Relaxed structures: Fm-3m KF(100) on P-4m2 AlInP2(001) [zincblende (100)]

5 cells of KF(100) on 4 of AlInP2(001), with [031] along [010]; the film is strained by −4.1% and −4.1% in the plane and +1.6% along its normal. The learned potential PET-MAD placed the film on the substrate, for up to three pairs of terminations. DFT then relaxed up to 6 Å on each side of the interface, with the rest of the substrate held and the rest of the film rigid, and the same atoms of each slab alone.

The interface (16 Al, 35 F, 16 In, 35 K and 32 P atoms), relaxed in r2SCAN+rVV10:
134
Lattice="0 7.9992 0 -7.9992 0 0 0 0 53.76" pbc="T T F"
In -0.004 0.006 7.042
In -4.003 4.006 7.042
P -4.001 1.654 7.344
P -0.002 2.36 7.344
P -0.002 5.654 7.344
P -4.002 6.36 7.344
Al -6.001 2.001 8.705
Al -2.003 1.999 8.703
Al -6.002 5.999 8.703
Al -2.001 6 8.705
P -6.015 0.001 10.023
P -5.98 3.999 10.024
P -2.015 4.001 10.023
P -1.981 7.998 10.024
In -4 0 11.568
In 0 0 11.568
In -4 4 11.568
In 0 4 11.568
P -4 2 13.117
P 0 2 13.117
P -4 5.999 13.117
P 0 5.999 13.117
Al -5.999 2 14.411
Al -2 2 14.411
Al -5.999 5.999 14.411
Al -2 5.999 14.411
P -5.999 0 15.706
P -2 0 15.706
P -5.999 4 15.706
P -2 4 15.706
In -4 0 17.256
In 0 0 17.256
In -4 4 17.256
In 0 4 17.256
P -4 2 18.805
P 0 2 18.805
P -4 5.999 18.805
P 0 5.999 18.805
Al -5.999 2 20.099
Al -2 2 20.099
Al -5.999 5.999 20.099
Al -2 5.999 20.099
P -5.999 0 21.394
P -2 0 21.394
P -5.999 4 21.394
P -2 4 21.394
In -7.99 4.016 22.933
In -4.009 7.984 22.932
In -4.006 4.02 22.963
In -7.993 7.979 22.962
P -7.973 2.022 24.47
P -4.027 1.977 24.47
P -7.97 5.973 24.526
P -4.029 6.028 24.526
Al -2 1.999 25.715
Al -6 2 25.829
Al -2 6.001 25.788
Al -6 5.999 25.91
P -1.601 0.021 27.076
P -2.401 3.979 27.069
P -6.272 0.036 27.263
P -5.728 3.962 27.264
In -3.901 0.294 27.713
In -0.101 3.707 27.708
F -3.655 1.071 29.819
F -0.358 2.963 29.825
K -1.115 0.387 30.283
K -6.003 2.023 30.288
K -2.908 3.661 30.267
K -7.559 5.354 30.659
K -4.458 6.701 30.697
F -2.01 6.021 30.751
F -5.254 4.34 30.92
F -6.765 7.713 30.924
F -1.261 0.465 33.201
F -2.762 3.579 33.202
K -3.641 1.232 33.302
F -6.01 2.021 33.316
K -0.379 2.814 33.291
F -7.606 5.199 33.341
K -2.008 6.02 33.306
K -5.173 4.41 33.402
F -4.412 6.845 33.353
K -6.849 7.632 33.403
K -1.212 0.422 36.011
F -3.612 1.222 36.011
K -6.012 2.022 36.011
F -0.412 2.822 36.011
K -2.812 3.622 36.011
F -5.212 4.421 36.011
K -7.612 5.221 36.011
F -2.012 6.021 36.011
K -4.412 6.821 36.011
F -6.812 7.621 36.011
F -1.212 0.422 38.692
K -3.612 1.222 38.692
F -6.012 2.022 38.692
K -0.412 2.822 38.692
F -2.812 3.622 38.692
K -5.212 4.421 38.692
F -7.612 5.221 38.692
K -2.012 6.021 38.692
F -4.412 6.821 38.692
K -6.812 7.621 38.692
K -1.212 0.422 41.372
F -3.612 1.222 41.372
K -6.012 2.022 41.372
F -0.412 2.822 41.372
K -2.812 3.622 41.372
F -5.212 4.421 41.372
K -7.612 5.221 41.372
F -2.012 6.021 41.372
K -4.412 6.821 41.372
F -6.812 7.621 41.372
F -1.205 0.43 44.062
K -3.604 1.229 44.057
F -6.004 2.03 44.062
K -0.404 2.829 44.057
F -2.804 3.63 44.062
K -5.204 4.429 44.057
F -7.604 5.23 44.062
K -2.004 6.029 44.057
F -4.404 6.829 44.062
K -6.803 7.628 44.057
K -1.212 0.422 46.744
F -3.613 1.223 46.723
K -6.012 2.022 46.744
F -0.413 2.822 46.723
K -2.812 3.622 46.744
F -5.213 4.422 46.723
K -7.612 5.222 46.744
F -2.013 6.022 46.723
K -4.412 6.822 46.744
F -6.813 7.622 46.723

The strained slab of Fm-3m KF(100) alone (35 F and 35 K atoms), relaxed in r2SCAN+rVV10:
70
Lattice="0 7.9992 0 -7.9992 0 0 0 0 30.24" pbc="T T F"
K -1.219 0.423 7.083
F -3.617 1.225 7.09
K -6.019 2.021 7.069
F -0.415 2.822 7.094
K -2.817 3.623 7.056
F -5.222 4.423 7.095
K -7.622 5.226 7.07
F -2.023 6.023 7.096
K -4.418 6.824 7.068
F -6.818 7.619 7.09
F -1.214 0.427 9.763
K -3.614 1.224 9.769
F -6.015 2.027 9.76
K -0.414 2.825 9.771
F -2.815 3.624 9.758
K -5.214 4.425 9.769
F -7.619 5.224 9.769
K -2.017 6.024 9.766
F -4.417 6.827 9.761
K -6.813 7.623 9.774
K -1.214 0.422 12.452
F -3.614 1.222 12.452
K -6.013 2.022 12.452
F -0.414 2.821 12.452
K -2.814 3.621 12.452
F -5.213 4.421 12.452
K -7.613 5.221 12.452
F -2.014 6.021 12.452
K -4.413 6.821 12.452
F -6.813 7.621 12.452
F -1.214 0.422 15.132
K -3.614 1.222 15.132
F -6.013 2.022 15.132
K -0.414 2.821 15.132
F -2.814 3.621 15.132
K -5.213 4.421 15.132
F -7.613 5.221 15.132
K -2.014 6.021 15.132
F -4.413 6.821 15.132
K -6.813 7.621 15.132
K -1.214 0.422 17.812
F -3.614 1.222 17.812
K -6.013 2.022 17.812
F -0.414 2.821 17.812
K -2.814 3.621 17.812
F -5.213 4.421 17.812
K -7.613 5.221 17.812
F -2.014 6.021 17.812
K -4.413 6.821 17.812
F -6.813 7.621 17.812
F -1.206 0.43 20.502
K -3.605 1.229 20.497
F -6.006 2.03 20.502
K -0.406 2.829 20.497
F -2.806 3.63 20.502
K -5.205 4.429 20.497
F -7.606 5.229 20.502
K -2.005 6.028 20.497
F -4.406 6.829 20.502
K -6.805 7.628 20.497
K -1.214 0.422 23.185
F -3.615 1.222 23.163
K -6.013 2.022 23.185
F -0.415 2.822 23.163
K -2.814 3.622 23.185
F -5.214 4.422 23.163
K -7.613 5.222 23.185
F -2.015 6.022 23.163
K -4.414 6.822 23.185
F -6.814 7.622 23.163
